Relaxed point defects in TcAlGe (I4mm)

Each is one defect in a periodic cell, named by the atoms that it adds and removes. Nearby atoms may have rearranged, and its site needn't be the most stable one. Unless it was free, the lattice is the bulk crystal's, which may come from another functional.

One interstitial Tc atom (Al20Ge20Tc21, charge +1), relaxed in r2SCAN:
61
Lattice="3.2205 9.6614 0 9.6614 -3.2205 0 6.4409 3.2205 -8.1643" pbc="T T T"
Tc 17.742 6.99 -7.252
Ge 8.098 4.85 -6.955
Ge 11.223 1.625 -6.942
Ge 14.467 1.846 -6.895
Ge 11.254 4.819 -6.908
Ge 14.416 4.805 -6.895
Ge 11.322 7.999 -6.922
Ge 14.443 8.005 -6.933
Ge 11.32 11.232 -6.948
Ge 8.051 7.839 -6.788
Ge 14.488 -0.536 -6.421
Al 12.871 9.623 -5.458
Al 12.513 0.05 -5.371
Al 9.694 3.203 -5.442
Al 12.813 3.211 -5.419
Al 6.829 3.256 -5.41
Al 6.456 6.404 -5.432
Al 9.716 6.394 -5.427
Al 12.861 6.396 -5.445
Al 16.025 6.386 -5.431
Al 9.751 9.585 -5.429
Tc 4.82 1.568 -4.171
Tc 4.84 4.788 -4.158
Tc 8.074 1.555 -4.089
Tc 8.091 4.826 -4.076
Tc 14.497 4.797 -4.11
Tc 8.053 7.982 -4.064
Tc 11.283 8.013 -4.078
Tc 14.457 8.022 -4.064
Tc 11.233 1.617 -4.035
Tc 11.268 4.796 -4.031
Ge 6.426 3.164 -2.851
Ge 6.396 -0.053 -2.833
Ge 9.661 -0.009 -2.772
Ge 3.217 3.209 -2.799
Ge 12.941 3.175 -2.779
Ge 6.435 6.42 -2.819
Ge 9.658 6.421 -2.773
Ge 12.883 6.412 -2.79
Ge 6.465 9.646 -2.829
Ge 9.604 3.19 -2.749
Al 4.928 4.719 -1.459
Al 8.053 -1.635 -1.387
Al 7.952 1.5 -1.432
Al 1.622 1.589 -1.398
Al 4.82 1.576 -1.409
Al 8.008 4.823 -1.403
Al 11.285 4.833 -1.381
Al 8.05 8.012 -1.398
Al 4.897 8.069 -1.422
Al 11.285 1.671 -1.286
Tc 3.551 6.347 -0.185
Tc 9.354 3.113 -0.134
Tc 3.236 -0.012 -0.03
Tc 6.408 -0.034 -0.03
Tc 9.653 -0.02 -0.03
Tc 3.228 3.195 -0.039
Tc 6.361 3.156 -0.023
Tc 6.517 6.416 -0.029
Tc 9.658 6.452 -0.029
Tc 3.253 9.673 -0.042

One interstitial Tc atom (Al20Ge20Tc21, charge +3), relaxed in r2SCAN:
61
Lattice="3.2205 9.6614 0 9.6614 -3.2205 0 6.4409 3.2205 -8.1643" pbc="T T T"
Ge 11.24 1.64 -6.939
Ge 14.438 1.711 -6.923
Ge 8.095 4.752 -6.928
Ge 11.288 4.813 -6.939
Ge 14.405 4.808 -6.921
Ge 11.348 8.027 -6.936
Ge 14.417 8.077 -6.936
Tc 8.068 9.688 -6.939
Ge 11.35 11.301 -6.931
Ge 8.057 7.383 -6.703
Ge 17.683 8.77 -6.684
Al 12.905 9.674 -5.451
Al 12.672 0.086 -5.384
Al 9.714 3.228 -5.431
Al 12.831 3.208 -5.427
Al 6.625 3.285 -5.406
Al 9.861 6.35 -5.389
Al 6.285 6.359 -5.403
Al 12.865 6.412 -5.447
Al 15.825 6.441 -5.424
Al 9.951 9.648 -5.419
Tc 4.826 1.578 -4.243
Tc 8.054 8.088 -4.239
Tc 8.085 1.623 -4.086
Tc 4.82 4.8 -4.101
Tc 14.465 4.812 -4.086
Tc 8.077 4.856 -4.103
Tc 11.307 8.033 -4.067
Tc 14.454 8.069 -4.059
Tc 11.249 1.636 -4.036
Tc 11.289 4.805 -4.014
Ge 6.437 -0.017 -2.86
Ge 6.428 9.686 -2.857
Ge 9.663 0.03 -2.769
Ge 3.211 3.23 -2.794
Ge 6.43 3.195 -2.842
Ge 12.91 3.208 -2.752
Ge 9.661 6.439 -2.792
Ge 12.87 6.424 -2.767
Ge 6.446 6.468 -2.838
Ge 9.627 3.24 -2.75
Al 8.047 -1.617 -1.408
Al 1.621 1.612 -1.406
Al 4.843 1.583 -1.437
Al 7.982 1.559 -1.426
Al 4.901 4.779 -1.44
Al 7.986 4.866 -1.434
Al 4.904 8.088 -1.427
Al 8.048 8.064 -1.441
Al 11.28 1.673 -1.266
Al 11.281 4.766 -1.269
Tc 9.702 -3.193 -0.053
Tc 6.414 -0.012 -0.051
Tc 3.253 3.18 -0.06
Tc 9.4 3.209 -0.067
Tc 3.498 6.431 -0.081
Tc 6.504 6.46 -0.054
Tc 9.629 6.485 -0.061
Tc 3.249 0.006 -0.049
Tc 9.621 -0.026 -0.049
Tc 6.383 3.193 -0.049

One interstitial Tc atom (Al20Ge20Tc21, charge +5), relaxed in r2SCAN:
61
Lattice="3.2205 9.6614 0 9.6614 -3.2205 0 6.4409 3.2205 -8.1643" pbc="T T T"
Tc 8.081 9.689 -6.99
Ge 11.233 1.649 -6.928
Ge 14.437 1.709 -6.918
Ge 8.093 4.757 -6.93
Ge 11.29 4.8 -6.926
Ge 14.412 4.774 -6.919
Ge 11.341 7.996 -6.917
Ge 14.419 8.097 -6.921
Ge 11.338 11.34 -6.922
Ge 8.065 7.383 -6.704
Ge 17.677 8.768 -6.683
Al 12.671 0.09 -5.384
Al 9.711 3.236 -5.426
Al 12.832 3.204 -5.422
Al 6.617 3.3 -5.406
Al 9.861 6.343 -5.385
Al 6.289 6.355 -5.404
Al 12.877 6.406 -5.441
Al 15.851 6.433 -5.412
Al 9.938 9.652 -5.392
Al 12.895 9.68 -5.443
Tc 4.829 1.579 -4.243
Tc 8.052 8.087 -4.239
Tc 8.084 1.63 -4.091
Tc 4.815 4.801 -4.094
Tc 14.467 4.813 -4.082
Tc 8.076 4.864 -4.088
Tc 11.305 8.032 -4.073
Tc 14.462 8.063 -4.07
Tc 11.248 1.629 -4.031
Tc 11.29 4.802 -4.019
Ge 6.437 -0.025 -2.854
Ge 6.433 9.694 -2.854
Ge 9.667 0.015 -2.778
Ge 3.209 3.23 -2.798
Ge 6.445 3.189 -2.846
Ge 9.643 3.24 -2.754
Ge 12.896 3.207 -2.754
Ge 9.655 6.449 -2.798
Ge 12.869 6.43 -2.775
Ge 6.43 6.47 -2.839
Al 8.044 -1.617 -1.407
Al 7.984 1.533 -1.432
Al 1.625 1.608 -1.408
Al 4.863 1.585 -1.433
Al 4.924 4.749 -1.445
Al 7.96 4.89 -1.439
Al 4.909 8.12 -1.435
Al 8.028 8.063 -1.434
Al 11.276 1.641 -1.286
Al 11.272 4.8 -1.291
Tc 9.696 -3.196 -0.053
Tc 3.277 3.182 -0.064
Tc 9.4 3.219 -0.099
Tc 3.509 6.425 -0.122
Tc 9.599 6.479 -0.056
Tc 3.25 0.012 -0.043
Tc 6.413 -0.013 -0.042
Tc 9.627 -0.028 -0.049
Tc 6.42 3.196 -0.021
Tc 6.459 6.46 -0.027

One interstitial Tc atom (Al20Ge20Tc21, charge +7), loosely relaxed in r2SCAN:
61
Lattice="3.2205 9.6614 0 9.6614 -3.2205 0 6.4409 3.2205 -8.1643" pbc="T T T"
Tc 9.617 9.646 -8.051
Tc 16.142 6.45 -8.036
Ge 8.076 7.525 -6.964
Ge 17.692 8.618 -6.97
Ge 11.343 11.386 -6.953
Ge 11.24 1.652 -6.927
Ge 14.452 1.675 -6.899
Ge 14.414 4.726 -6.939
Ge 8.083 4.784 -6.905
Ge 11.294 4.801 -6.927
Ge 11.345 7.96 -6.94
Ge 14.415 8.142 -6.934
Tc 8.049 9.689 -6.082
Al 12.743 0.065 -5.4
Al 9.716 3.249 -5.426
Al 12.829 3.19 -5.421
Al 6.551 3.281 -5.411
Al 6.344 6.372 -5.407
Al 9.803 6.366 -5.41
Al 12.83 6.392 -5.424
Al 15.494 6.413 -5.394
Al 10.274 9.67 -5.411
Al 12.941 9.699 -5.426
Tc 4.837 1.583 -4.18
Tc 8.054 8.093 -4.212
Tc 4.82 4.776 -4.078
Tc 8.069 4.879 -4.076
Tc 11.253 1.628 -4.035
Tc 8.1 1.687 -4.027
Tc 14.439 4.747 -4.019
Tc 11.283 4.824 -4.012
Tc 11.322 8.015 -4.03
Tc 14.445 8.093 -4.022
Ge 6.458 0.007 -2.82
Ge 9.648 0.022 -2.753
Ge 3.198 3.235 -2.779
Ge 12.857 3.191 -2.765
Ge 6.469 3.257 -2.789
Ge 9.668 3.256 -2.769
Ge 6.408 6.412 -2.786
Ge 9.668 6.439 -2.782
Ge 6.422 9.667 -2.819
Ge 12.879 6.431 -2.743
Al 8.031 -1.611 -1.4
Al 1.639 1.615 -1.398
Al 4.874 1.578 -1.416
Al 8.055 1.62 -1.378
Al 11.264 1.614 -1.36
Al 4.844 4.809 -1.382
Al 8.048 4.839 -1.382
Al 11.276 4.819 -1.352
Al 4.837 8.032 -1.385
Al 8.021 8.074 -1.427
Tc 9.71 -3.167 -0.063
Tc 9.619 -0.037 -0.052
Tc 3.294 3.166 -0.06
Tc 9.59 6.492 -0.071
Tc 3.237 0.007 -0.041
Tc 6.432 -0.008 -0.04
Tc 6.468 3.21 -0.017
Tc 6.417 6.443 -0.02

One interstitial Tc atom (Al20Ge20Tc21, charge -1), loosely relaxed in r2SCAN:
61
Lattice="3.2205 9.6614 0 9.6614 -3.2205 0 6.4409 3.2205 -8.1643" pbc="T T T"
Tc 16.101 0.031 -8.159
Tc 9.685 3.241 -8.158
Tc 12.871 3.224 -8.125
Tc 12.886 6.445 -8.149
Tc 12.869 9.657 -8.129
Tc 16.125 9.657 -8.103
Ge 8.029 7.8 -7.27
Ge 11.344 11.42 -6.972
Ge 8.046 4.836 -6.874
Ge 11.256 4.843 -6.86
Ge 14.462 4.763 -6.909
Ge 11.283 7.966 -6.902
Ge 14.428 8.149 -6.918
Ge 11.277 1.632 -6.844
Ge 14.497 1.632 -6.85
Ge 17.73 8.118 -6.771
Al 10.261 9.831 -5.553
Al 15.596 6.558 -5.477
Tc 8.114 9.176 -5.542
Al 12.879 0.047 -5.413
Al 12.88 3.223 -5.418
Al 6.466 3.279 -5.419
Al 9.681 3.253 -5.409
Al 12.854 6.421 -5.417
Al 6.471 6.475 -5.409
Al 9.604 6.485 -5.422
Al 12.928 9.694 -5.404
Tc 11.264 1.639 -4.062
Tc 11.276 4.844 -4.053
Tc 4.825 4.893 -4.057
Tc 11.284 8.034 -4.073
Tc 8.112 1.671 -4.016
Tc 4.853 1.855 -4.035
Tc 8.066 4.789 -4.049
Tc 14.453 4.829 -4.037
Tc 14.432 8.11 -4.021
Tc 8.008 7.734 -3.754
Ge 6.32 0.01 -2.93
Ge 6.555 9.662 -2.86
Ge 9.621 0.013 -2.759
Ge 3.231 3.227 -2.774
Ge 6.44 3.268 -2.758
Ge 9.656 3.261 -2.753
Ge 12.882 3.261 -2.773
Ge 12.862 6.464 -2.764
Ge 6.346 6.391 -2.669
Ge 9.718 6.376 -2.699
Al 11.286 1.625 -1.494
Al 7.982 -1.595 -1.373
Al 1.642 1.573 -1.396
Al 4.89 1.591 -1.397
Al 8.012 1.591 -1.379
Al 4.806 4.831 -1.356
Al 4.824 8.089 -1.377
Al 8.071 4.817 -1.338
Al 11.293 4.838 -1.3
Al 8.072 8.017 -1.286
Tc 9.606 -0.063 -0.071
Tc 3.27 3.165 -0.065
Tc 9.666 3.204 -0.004
Tc 3.233 6.437 -0.02

One interstitial Tc atom (Al20Ge20Tc21, charge -3), loosely relaxed in r2SCAN:
61
Lattice="3.2205 9.6614 0 9.6614 -3.2205 0 6.4409 3.2205 -8.1643" pbc="T T T"
Tc 12.919 9.655 -8.154
Tc 9.677 3.224 -8.131
Tc 12.866 3.205 -8.128
Tc 16.085 3.209 -8.141
Tc 9.633 6.445 -8.115
Tc 12.904 6.434 -8.14
Ge 17.698 8.239 -7.316
Ge 11.361 7.936 -6.958
Ge 11.277 1.609 -6.855
Ge 14.488 1.606 -6.877
Ge 14.419 4.739 -6.929
Ge 14.479 8.12 -6.896
Ge 11.302 11.352 -6.912
Ge 8.032 4.82 -6.843
Ge 11.255 4.827 -6.836
Ge 8.053 8.034 -6.778
Al 10.247 9.489 -5.564
Al 15.6 6.314 -5.507
Tc 8.108 10.165 -5.524
Al 12.932 -0.057 -5.412
Al 6.377 3.137 -5.424
Al 9.665 3.211 -5.42
Al 12.872 3.187 -5.403
Al 6.422 6.394 -5.426
Al 9.673 6.39 -5.424
Al 12.875 6.405 -5.395
Al 12.945 9.661 -5.411
Tc 8.069 1.594 -4.062
Tc 11.256 1.608 -4.064
Tc 8.046 4.76 -4.077
Tc 11.279 4.812 -4.075
Tc 4.815 4.869 -4.056
Tc 14.443 4.783 -4.015
Tc 8.054 7.809 -4.022
Tc 11.34 7.981 -4.02
Tc 14.471 8.088 -4.018
Tc 4.779 1.929 -3.729
Ge 6.314 -0.009 -2.924
Ge 6.545 9.674 -2.868
Ge 9.663 0.001 -2.75
Ge 9.62 3.184 -2.766
Ge 6.436 6.418 -2.773
Ge 9.646 6.418 -2.768
Ge 12.897 3.196 -2.738
Ge 3.121 3.32 -2.662
Ge 6.498 3.263 -2.7
Ge 12.908 6.437 -2.741
Al 11.268 4.745 -1.506
Al 8.017 -1.571 -1.384
Al 8.024 1.541 -1.379
Al 1.663 1.606 -1.352
Al 4.851 4.841 -1.361
Al 8.043 4.828 -1.372
Al 4.903 8.059 -1.384
Al 8.032 8.065 -1.394
Al 4.835 1.628 -1.273
Al 11.246 1.665 -1.272
Tc 9.727 -3.17 -0.08
Tc 9.608 6.501 -0.067
Tc 9.517 3.222 -0.031
Tc 3.381 6.463 -0.029

One interstitial Tc atom (Al20Ge20Tc21, charge +2, atomic moments summing to 0.9 μB), relaxed in r2SCAN:
61
Lattice="3.2205 9.6614 0 9.6614 -3.2205 0 6.4409 3.2205 -8.1643" pbc="T T T"
Tc 17.742 6.943 -7.147
Ge 8.102 4.841 -6.958
Ge 11.332 11.24 -6.954
Ge 11.222 1.628 -6.949
Ge 14.464 1.844 -6.901
Ge 11.257 4.817 -6.915
Ge 14.405 4.8 -6.899
Ge 11.33 7.995 -6.927
Ge 14.433 8.013 -6.942
Ge 8.055 7.785 -6.831
Ge 14.482 -0.534 -6.414
Al 12.872 9.628 -5.456
Al 12.5 0.05 -5.375
Al 9.7 3.207 -5.442
Al 12.809 3.207 -5.42
Al 6.833 3.257 -5.412
Al 6.448 6.399 -5.431
Al 9.729 6.387 -5.425
Al 12.858 6.394 -5.442
Al 15.962 6.397 -5.422
Al 9.819 9.594 -5.417
Tc 4.82 1.567 -4.165
Tc 4.84 4.789 -4.163
Tc 8.082 1.566 -4.08
Tc 8.094 4.836 -4.079
Tc 14.493 4.796 -4.109
Tc 8.055 8.024 -4.115
Tc 11.285 8.013 -4.074
Tc 14.448 8.024 -4.056
Tc 11.231 1.62 -4.032
Tc 11.27 4.795 -4.028
Ge 6.427 3.17 -2.853
Ge 6.413 -0.041 -2.833
Ge 9.658 -0.009 -2.768
Ge 3.218 3.206 -2.803
Ge 12.937 3.174 -2.779
Ge 6.44 6.428 -2.832
Ge 9.659 6.425 -2.781
Ge 12.878 6.404 -2.784
Ge 6.443 9.655 -2.826
Ge 9.612 3.2 -2.746
Al 4.928 4.73 -1.461
Al 8.05 -1.642 -1.389
Al 7.959 1.514 -1.427
Al 1.614 1.587 -1.398
Al 4.826 1.577 -1.417
Al 8.009 4.826 -1.408
Al 11.282 4.817 -1.356
Al 8.053 8.014 -1.41
Al 4.894 8.06 -1.423
Al 11.288 1.663 -1.304
Tc 3.533 6.346 -0.167
Tc 9.373 3.119 -0.117
Tc 3.24 -0.013 -0.04
Tc 6.407 -0.031 -0.036
Tc 9.651 -0.02 -0.036
Tc 3.231 3.191 -0.047
Tc 6.368 3.161 -0.025
Tc 6.51 6.419 -0.035
Tc 9.656 6.448 -0.028
Tc 3.249 9.662 -0.034

One interstitial Tc atom (Al20Ge20Tc21, charge +4, atomic moments summing to 0.9 μB), relaxed in r2SCAN:
61
Lattice="3.2205 9.6614 0 9.6614 -3.2205 0 6.4409 3.2205 -8.1643" pbc="T T T"
Tc 8.077 9.697 -6.961
Ge 11.236 1.645 -6.934
Ge 14.437 1.713 -6.919
Ge 8.094 4.757 -6.929
Ge 11.288 4.806 -6.932
Ge 14.408 4.79 -6.92
Ge 11.343 8.009 -6.926
Ge 14.419 8.086 -6.928
Ge 11.343 11.322 -6.927
Ge 8.06 7.391 -6.708
Ge 17.678 8.777 -6.68
Al 12.669 0.09 -5.382
Al 9.712 3.231 -5.428
Al 12.831 3.206 -5.423
Al 6.623 3.293 -5.406
Al 9.857 6.346 -5.388
Al 6.291 6.357 -5.403
Al 12.871 6.408 -5.444
Al 15.838 6.436 -5.418
Al 9.946 9.65 -5.404
Al 12.899 9.676 -5.448
Tc 4.828 1.579 -4.242
Tc 8.054 8.089 -4.241
Tc 8.084 1.625 -4.088
Tc 4.818 4.801 -4.098
Tc 14.467 4.812 -4.085
Tc 8.077 4.859 -4.095
Tc 11.306 8.031 -4.069
Tc 14.458 8.065 -4.065
Tc 11.249 1.631 -4.034
Tc 11.288 4.805 -4.017
Ge 6.437 -0.022 -2.856
Ge 6.431 9.69 -2.856
Ge 9.664 0.021 -2.774
Ge 3.211 3.229 -2.796
Ge 6.439 3.191 -2.844
Ge 9.636 3.239 -2.751
Ge 12.903 3.207 -2.754
Ge 9.657 6.444 -2.795
Ge 12.87 6.426 -2.772
Ge 6.438 6.468 -2.839
Al 8.046 -1.618 -1.407
Al 7.983 1.546 -1.429
Al 1.621 1.609 -1.407
Al 4.852 1.584 -1.435
Al 4.913 4.762 -1.444
Al 7.975 4.876 -1.436
Al 4.906 8.104 -1.431
Al 8.038 8.063 -1.438
Al 11.278 1.656 -1.278
Al 11.277 4.785 -1.281
Tc 9.698 -3.195 -0.052
Tc 3.264 3.181 -0.062
Tc 9.401 3.211 -0.081
Tc 3.505 6.425 -0.102
Tc 9.614 6.482 -0.058
Tc 3.249 0.008 -0.047
Tc 6.413 -0.012 -0.048
Tc 9.625 -0.026 -0.049
Tc 6.401 3.194 -0.035
Tc 6.482 6.459 -0.042

One interstitial Tc atom (Al20Ge20Tc21, charge -2, atomic moments summing to 0.9 μB), loosely relaxed in r2SCAN:
61
Lattice="3.2205 9.6614 0 9.6614 -3.2205 0 6.4409 3.2205 -8.1643" pbc="T T T"
Tc 12.904 9.652 -8.154
Tc 9.675 3.223 -8.133
Tc 12.87 3.209 -8.131
Tc 16.094 3.205 -8.14
Tc 9.642 6.442 -8.114
Tc 12.911 6.436 -8.139
Ge 17.701 8.285 -7.3
Ge 11.356 7.933 -6.957
Ge 11.274 1.613 -6.858
Ge 14.486 1.615 -6.873
Ge 14.427 4.734 -6.932
Ge 14.481 8.122 -6.896
Ge 11.293 11.353 -6.916
Ge 8.035 4.818 -6.843
Ge 11.258 4.82 -6.839
Ge 8.054 8.016 -6.774
Al 10.243 9.488 -5.551
Al 15.6 6.302 -5.487
Tc 8.104 10.163 -5.54
Al 12.928 -0.048 -5.41
Al 6.383 3.148 -5.416
Al 9.664 3.211 -5.424
Al 12.869 3.187 -5.405
Al 6.424 6.387 -5.42
Al 9.677 6.387 -5.421
Al 12.875 6.402 -5.398
Al 12.941 9.662 -5.416
Tc 8.072 1.594 -4.066
Tc 11.256 1.609 -4.06
Tc 8.052 4.76 -4.07
Tc 11.279 4.81 -4.068
Tc 4.811 4.869 -4.051
Tc 14.44 4.776 -4.011
Tc 8.05 7.809 -4.023
Tc 11.337 7.981 -4.023
Tc 14.471 8.085 -4.028
Tc 4.78 1.921 -3.736
Ge 6.316 -0.007 -2.916
Ge 6.542 9.669 -2.863
Ge 9.664 -0.004 -2.758
Ge 9.631 3.187 -2.779
Ge 6.435 6.413 -2.765
Ge 9.642 6.423 -2.768
Ge 12.881 3.194 -2.746
Ge 3.129 3.311 -2.671
Ge 6.497 3.262 -2.699
Ge 12.91 6.441 -2.746
Al 11.267 4.776 -1.503
Al 8.019 -1.562 -1.39
Al 8.04 1.548 -1.377
Al 1.669 1.604 -1.357
Al 4.836 4.843 -1.358
Al 8.059 4.82 -1.365
Al 4.886 8.055 -1.381
Al 8.028 8.067 -1.395
Al 4.837 1.624 -1.279
Al 11.247 1.629 -1.29
Tc 9.719 -3.161 -0.085
Tc 9.609 6.509 -0.068
Tc 9.599 3.228 -0.019
Tc 3.302 6.461 -0.028

One interstitial Ge atom (Al20Ge21Tc20, charge +2), loosely relaxed in r2SCAN:
61
Lattice="3.2205 9.6614 0 9.6614 -3.2205 0 6.4409 3.2205 -8.1643" pbc="T T T"
Tc 12.864 3.225 -8.163
Tc 12.887 6.433 -8.15
Tc 12.88 9.655 -8.153
Tc 16.118 6.433 -8.085
Tc 9.649 9.656 -8.1
Ge 11.255 1.645 -6.894
Ge 14.466 1.671 -6.879
Ge 14.434 4.745 -6.924
Ge 8.076 4.789 -6.876
Ge 11.275 4.809 -6.892
Ge 8.056 7.611 -6.905
Ge 11.318 7.976 -6.914
Ge 14.443 8.131 -6.912
Ge 17.704 8.493 -6.904
Ge 11.322 11.367 -6.927
Ge 8.052 9.656 -5.896
Al 12.805 0.083 -5.4
Al 9.698 3.23 -5.406
Al 12.852 3.204 -5.401
Al 6.511 3.293 -5.395
Al 6.386 6.367 -5.389
Al 9.746 6.359 -5.385
Al 12.824 6.398 -5.398
Al 15.499 6.422 -5.419
Al 10.271 9.669 -5.432
Al 12.947 9.691 -5.406
Tc 4.834 1.801 -4.107
Tc 4.814 4.846 -4.052
Tc 8.053 7.868 -4.093
Tc 11.26 1.628 -4.016
Tc 8.098 1.664 -4.021
Tc 8.079 4.816 -4.035
Tc 11.289 4.807 -4.018
Tc 14.447 4.771 -4.01
Tc 11.315 8.003 -4.021
Tc 14.456 8.108 -4.025
Ge 6.366 0.014 -2.865
Ge 3.22 3.247 -2.762
Ge 6.439 3.251 -2.762
Ge 6.434 6.417 -2.754
Ge 6.502 9.667 -2.844
Ge 9.65 0.018 -2.741
Ge 9.671 3.238 -2.74
Ge 12.871 3.207 -2.731
Ge 9.658 6.426 -2.75
Ge 12.886 6.436 -2.738
Al 8.017 -1.594 -1.388
Al 1.657 1.597 -1.389
Al 4.858 1.606 -1.407
Al 8.044 1.61 -1.368
Al 4.826 4.836 -1.351
Al 4.843 8.04 -1.364
Al 8.029 8.052 -1.403
Al 11.278 1.613 -1.33
Al 8.071 4.802 -1.345
Al 11.281 4.815 -1.328
Tc 9.686 -3.17 -0.024
Tc 3.238 0.007 -0.006
Tc 9.637 -0.033 -0.028
Tc 3.261 3.173 -0.013
Tc 9.632 6.487 -0.023

One interstitial Ge atom (Al20Ge21Tc20, charge -2), loosely relaxed in r2SCAN:
61
Lattice="3.2205 9.6614 0 9.6614 -3.2205 0 6.4409 3.2205 -8.1643" pbc="T T T"
Tc 12.871 6.335 -8.158
Tc 16.141 6.412 -8.158
Tc 12.848 9.718 -8.15
Tc 6.426 3.211 -8.137
Tc 16.115 3.165 -8.126
Tc 9.635 9.656 -8.149
Ge 11.272 1.559 -6.899
Ge 11.258 4.825 -6.895
Ge 14.506 4.793 -6.851
Ge 8.041 8.013 -6.864
Ge 14.42 8.005 -6.913
Ge 17.72 8.047 -6.861
Ge 11.339 8.06 -6.912
Ge 14.448 1.586 -6.834
Ge 8.094 4.809 -6.839
Ge 11.246 11.275 -6.845
Al 12.792 -0.111 -5.511
Al 9.758 3.125 -5.514
Al 12.802 3.236 -5.508
Al 12.885 6.409 -5.47
Al 16.103 6.413 -5.473
Al 9.769 6.498 -5.527
Al 9.672 9.632 -5.469
Al 12.881 9.636 -5.471
Al 6.441 3.274 -5.356
Al 6.447 6.332 -5.365
Tc 4.443 4.787 -4.282
Tc 8.446 4.814 -4.33
Tc 4.801 1.57 -4.106
Tc 8.056 1.571 -4.112
Tc 11.182 1.55 -4.075
Tc 11.367 4.827 -4.092
Tc 14.498 4.83 -4.113
Tc 8.081 8.035 -4.122
Tc 11.304 8.036 -4.098
Tc 14.467 8.014 -4.092
Ge 6.474 4.819 -3.175
Ge 6.47 -0.07 -2.835
Ge 9.664 -0.032 -2.815
Ge 3.171 3.196 -2.821
Ge 9.686 3.203 -2.841
Ge 12.849 3.201 -2.834
Ge 9.701 6.413 -2.841
Ge 12.863 6.436 -2.818
Ge 6.407 9.697 -2.833
Ge 6.431 2.638 -2.525
Ge 6.424 6.989 -2.513
Al 8.075 -1.648 -1.35
Al 11.261 1.583 -1.366
Al 4.721 4.815 -1.358
Al 11.297 4.798 -1.376
Al 4.694 1.498 -1.316
Al 8.209 1.503 -1.293
Al 1.594 1.584 -1.344
Al 8.174 4.792 -1.341
Al 4.67 8.104 -1.294
Al 8.216 8.078 -1.315
Tc 3.225 -0.045 -0.01
Tc 6.459 -0.022 -0.009
Tc 3.223 3.21 -0.028
Tc 9.697 6.393 -0.015

Tc in place of one Al atom (Al19Ge20Tc21, charge +2, atomic moments summing to 1.9 μB), loosely relaxed in r2SCAN:
60
Lattice="3.2205 9.6614 0 9.6614 -3.2205 0 6.4409 3.2205 -8.1643" pbc="T T T"
Tc 6.438 3.228 -8.133
Ge 11.271 1.617 -6.886
Ge 14.45 1.65 -6.908
Ge 11.275 4.844 -6.891
Ge 14.489 4.841 -6.889
Ge 8.072 4.86 -6.891
Ge 17.681 8.03 -6.889
Ge 8.046 8.057 -6.887
Ge 11.271 8.053 -6.892
Ge 14.483 8.054 -6.888
Ge 11.306 11.239 -6.894
Al 12.878 -0.009 -5.463
Tc 6.431 3.228 -5.507
Al 9.682 3.226 -5.468
Al 6.445 6.445 -5.465
Al 9.673 6.45 -5.457
Al 12.889 6.44 -5.461
Al 16.096 6.426 -5.451
Al 9.66 9.644 -5.465
Al 12.9 9.65 -5.45
Al 12.88 3.228 -5.45
Tc 4.838 1.609 -4.082
Tc 8.027 1.649 -4.126
Tc 11.279 1.616 -4.087
Tc 4.862 4.802 -4.102
Tc 8.047 4.826 -4.09
Tc 11.268 4.839 -4.092
Tc 14.49 4.816 -4.091
Tc 14.501 8.05 -4.091
Tc 8.056 8.05 -4.085
Tc 11.281 8.069 -4.087
Ge 6.436 -0.007 -2.802
Ge 9.674 -0.007 -2.799
Ge 3.198 3.22 -2.796
Ge 6.433 3.225 -2.766
Ge 9.674 3.231 -2.804
Ge 12.859 3.245 -2.792
Ge 12.881 6.446 -2.817
Ge 6.435 6.466 -2.8
Ge 9.672 6.463 -2.803
Ge 6.42 9.649 -2.797
Al 8.063 -1.606 -1.379
Al 1.613 1.592 -1.371
Al 4.828 1.598 -1.369
Al 8.066 1.601 -1.372
Al 11.273 1.608 -1.37
Al 4.832 4.834 -1.373
Al 8.066 4.833 -1.368
Al 11.278 4.843 -1.371
Al 8.057 8.046 -1.372
Al 4.825 8.051 -1.372
Tc 3.228 -0.003 -0.008
Tc 6.445 -0.001 -0.004
Tc 9.663 0.007 -0.017
Tc 3.224 3.22 -0.004
Tc 6.448 3.219 -0.014
Tc 9.666 3.224 -0.007
Tc 3.221 6.437 -0.008
Tc 6.442 6.443 -0.006
Tc 9.662 6.445 -0.008

Tc in place of one Al atom (Al19Ge20Tc21, charge -2), loosely relaxed in r2SCAN:
60
Lattice="3.2205 9.6614 0 9.6614 -3.2205 0 6.4409 3.2205 -8.1643" pbc="T T T"
Tc 9.668 3.21 -8.152
Tc 9.653 6.433 -8.151
Tc 16.116 6.463 -8.153
Tc 12.874 9.661 -8.159
Tc 12.902 3.201 -8.15
Tc 12.892 6.424 -8.147
Ge 14.515 1.586 -7.036
Ge 17.758 8.102 -6.992
Ge 11.27 1.593 -6.878
Ge 11.258 4.828 -6.871
Ge 14.509 4.832 -6.862
Ge 8.042 8.037 -6.867
Ge 11.253 8.067 -6.867
Ge 14.495 8.087 -6.868
Ge 7.937 4.71 -6.847
Ge 11.146 11.394 -6.84
Al 9.664 3.2 -5.452
Tc 6.061 3.306 -5.536
Al 9.634 6.403 -5.469
Al 12.889 6.438 -5.459
Al 9.64 9.699 -5.452
Al 12.859 9.686 -5.473
Al 12.968 0.005 -5.446
Al 12.897 3.194 -5.441
Al 6.435 6.366 -5.444
Al 16.127 6.457 -5.449
Tc 8.061 1.612 -4.078
Tc 11.278 1.597 -4.089
Tc 8.073 4.809 -4.056
Tc 11.264 4.817 -4.105
Tc 14.502 4.814 -4.099
Tc 8.039 8.045 -4.095
Tc 11.258 8.058 -4.12
Tc 14.506 8.076 -4.113
Tc 4.826 1.573 -3.961
Tc 4.811 4.86 -3.923
Ge 6.426 -0.002 -2.793
Ge 9.654 0.005 -2.822
Ge 3.188 3.226 -2.761
Ge 6.482 3.213 -2.809
Ge 9.662 3.217 -2.808
Ge 12.864 3.23 -2.761
Ge 9.637 6.45 -2.824
Ge 12.889 6.448 -2.83
Ge 6.424 6.458 -2.767
Ge 6.42 9.666 -2.787
Al 8.044 -1.606 -1.447
Al 1.627 1.618 -1.377
Al 8.062 1.605 -1.355
Al 11.266 1.604 -1.355
Al 8.04 4.821 -1.356
Al 11.259 4.833 -1.427
Al 4.842 8.047 -1.366
Al 8.037 8.05 -1.366
Al 4.832 1.602 -1.34
Al 4.831 4.813 -1.33
Tc 12.886 6.459 -0.235
Tc 9.636 6.447 -0.074
Tc 9.666 0.01 -0.031
Tc 3.209 6.433 -0.002
